Relaxed surfaces of PbHf2O6 (P42/mnm)

Miller indices refer to the conventional cell with roughly a = 4.8 Å, c = 9.8 Å. A slab's termination, or an adsorbate's site, needn't be the most stable one. Unless it was free, the lattice is the bulk crystal's, which may come from another functional.

A (100) slab (12 Hf, 36 O and 6 Pb atoms), relaxed in r2SCAN+rVV10:
54
Lattice="4.876 0 0 0 9.8194 0 0 0 29.1279" pbc="T T F"
O 0.707 1.718 7.413
O 0.707 8.102 7.413
O 0.748 4.91 7.545
Pb 0.062 0 8.385
Hf 0.155 3.29 8.505
Hf 0.155 6.529 8.505
O 3.779 1.695 9.318
O 3.826 4.91 9.312
O 3.779 8.124 9.318
O 1.479 0 10.033
O 1.445 3.214 9.978
O 1.445 6.606 9.978
Hf 2.486 1.608 10.884
Pb 2.523 4.91 10.946
Hf 2.486 8.212 10.884
O 3.419 0 11.794
O 3.464 3.188 11.862
O 3.464 6.632 11.862
O 1.022 1.692 12.395
O 0.973 4.91 12.417
O 1.022 8.128 12.395
Pb 0.057 0 13.339
Hf 0.05 3.267 13.346
Hf 0.05 6.552 13.346
O 3.994 4.91 14.235
O 3.951 1.685 14.31
O 3.951 8.134 14.31
O 1.513 3.224 14.818
O 1.513 6.595 14.818
O 1.556 0 14.893
Hf 2.488 1.642 15.782
Pb 2.495 4.91 15.789
Hf 2.488 8.177 15.782
O 3.411 0 16.711
O 3.46 3.218 16.733
O 3.46 6.602 16.733
O 1.026 1.722 17.266
O 0.981 4.91 17.334
O 1.026 8.097 17.266
Pb 0.085 0 18.182
Hf 0.048 3.302 18.244
Hf 0.048 6.517 18.244
O 3.883 1.696 19.15
O 3.917 4.91 19.095
O 3.883 8.123 19.15
O 1.388 0 19.816
O 1.341 3.214 19.81
O 1.341 6.605 19.81
Hf 2.593 1.62 20.623
Hf 2.593 8.2 20.623
Pb 2.5 4.91 20.743
O 3.186 0 21.583
O 3.145 3.192 21.715
O 3.145 6.627 21.715

A (001) slab (16 Hf, 48 O and 8 Pb atoms), relaxed in r2SCAN+rVV10:
72
Lattice="4.876 0 0 0 9.752 0 0 0 34.6388" pbc="T T F"
O 0.94 5.973 7.513
O 3.936 8.655 7.513
Pb 2.438 7.314 7.674
O 3.506 1.441 9.194
O 1.37 3.435 9.194
Hf 0.192 4.974 9.224
Hf 4.684 9.654 9.224
O 3.357 6.236 9.253
O 1.519 8.392 9.253
Hf 2.438 2.438 10.53
O 0.985 0.916 10.669
O 3.891 3.96 10.669
O 0.948 5.904 10.758
O 3.928 8.724 10.758
Hf 2.438 7.314 10.862
Pb 0.047 0.097 12.431
O 3.362 1.54 12.362
O 1.514 3.336 12.362
Pb 4.829 4.779 12.431
O 3.356 6.377 12.435
O 1.52 8.251 12.435
Hf 2.438 2.438 13.978
O 0.987 0.972 14.143
O 3.889 3.904 14.143
O 0.959 5.84 14.075
Hf 2.438 7.314 14.081
O 3.917 8.788 14.075
O 3.404 1.461 15.6
O 1.472 3.415 15.6
O 3.412 6.36 15.649
O 1.464 8.268 15.649
Hf 0.027 4.895 15.691
Hf 4.849 9.733 15.691
O 0.919 0.915 17.303
Pb 2.438 2.438 17.275
O 3.957 3.961 17.303
O 0.919 5.791 17.335
O 3.957 8.837 17.335
Pb 2.438 7.314 17.364
Hf 0.027 0.019 18.948
Hf 4.849 4.857 18.948
O 3.412 1.484 18.99
O 1.464 3.392 18.99
O 3.404 6.337 19.039
O 1.472 8.291 19.039
O 0.987 5.848 20.496
O 3.889 8.78 20.496
O 0.959 0.964 20.563
Hf 2.438 2.438 20.558
O 3.917 3.912 20.563
Hf 2.438 7.314 20.661
O 3.356 1.501 22.204
O 1.52 3.375 22.204
Pb 0.047 4.973 22.207
Pb 4.829 9.655 22.207
O 3.362 6.416 22.276
O 1.514 8.212 22.276
Hf 2.438 2.438 23.777
O 0.948 1.028 23.881
O 3.928 3.848 23.881
O 0.985 5.792 23.97
O 3.891 8.836 23.97
Hf 2.438 7.314 24.108
Hf 0.192 0.098 25.415
O 3.357 1.36 25.386
O 1.519 3.516 25.386
Hf 4.684 4.778 25.415
O 3.506 6.317 25.445
O 1.37 8.311 25.445
Pb 2.438 2.438 26.965
O 0.94 1.097 27.126
O 3.936 3.779 27.126

A (110) slab (20 Hf, 60 O and 10 Pb atoms), relaxed in r2SCAN+rVV10 with the first 24 atoms held:
90
Lattice="6.8957 0 0 0 9.8194 0 0 0 31.532" pbc="T T F"
O 3.448 0 13.614
O 3.448 3.216 13.688
O 3.448 6.604 13.688
O 0 3.216 14.396
O 0 6.604 14.396
O 0 0 14.47
Pb 3.448 0 15.766
Hf 0 1.634 15.766
O 2.078 1.694 15.766
O 4.818 1.694 15.766
Hf 3.448 3.275 15.766
Pb 0 4.91 15.766
O 2.152 4.91 15.766
O 4.743 4.91 15.766
Hf 3.448 6.544 15.766
O 2.078 8.125 15.766
O 4.818 8.125 15.766
Hf 0 8.185 15.766
O 0 0 17.062
O 0 3.216 17.136
O 0 6.604 17.136
O 3.448 3.216 17.844
O 3.448 6.604 17.844
O 3.448 0 17.918
O 0 3.214 7.502
O 0 6.605 7.502
O 0 0 7.557
Hf 0 1.622 8.66
O 2.141 1.699 8.699
O 4.755 1.699 8.699
Pb 0 4.91 8.691
O 2.141 8.121 8.699
O 4.755 8.121 8.699
Hf 0 8.198 8.66
O 2.21 4.91 8.764
O 4.686 4.91 8.764
Pb 3.448 0 8.917
Hf 3.448 3.295 9.033
Hf 3.448 6.524 9.033
O 0 0 10.159
O 0 3.223 10.225
O 0 6.597 10.225
O 3.448 0 11.036
O 3.448 3.223 10.96
O 3.448 6.597 10.96
Hf 0 3.266 12.248
Hf 0 6.553 12.248
Pb 0 0 12.262
O 1.39 1.709 12.33
O 5.506 1.709 12.33
O 1.323 4.91 12.313
O 5.573 4.91 12.313
O 1.39 8.11 12.33
O 5.506 8.11 12.33
Hf 3.448 1.615 12.367
Pb 3.448 4.91 12.414
Hf 3.448 8.205 12.367
Pb 3.448 4.91 19.118
Hf 3.448 1.615 19.165
O 1.39 1.709 19.202
O 5.506 1.709 19.202
O 1.323 4.91 19.219
O 5.573 4.91 19.219
O 1.39 8.11 19.202
O 5.506 8.11 19.202
Hf 3.448 8.205 19.165
Pb 0 0 19.27
Hf 0 3.266 19.284
Hf 0 6.553 19.284
O 3.448 0 20.496
O 3.448 3.223 20.572
O 3.448 6.597 20.572
O 0 3.223 21.308
O 0 6.597 21.308
O 0 0 21.373
Hf 3.448 3.295 22.499
Hf 3.448 6.524 22.499
Pb 3.448 0 22.615
O 2.141 1.699 22.833
O 4.755 1.699 22.833
Pb 0 4.91 22.841
O 2.21 4.91 22.768
O 4.686 4.91 22.768
O 2.141 8.121 22.833
O 4.755 8.121 22.833
Hf 0 1.622 22.872
Hf 0 8.198 22.872
O 0 0 23.975
O 0 3.214 24.03
O 0 6.605 24.03
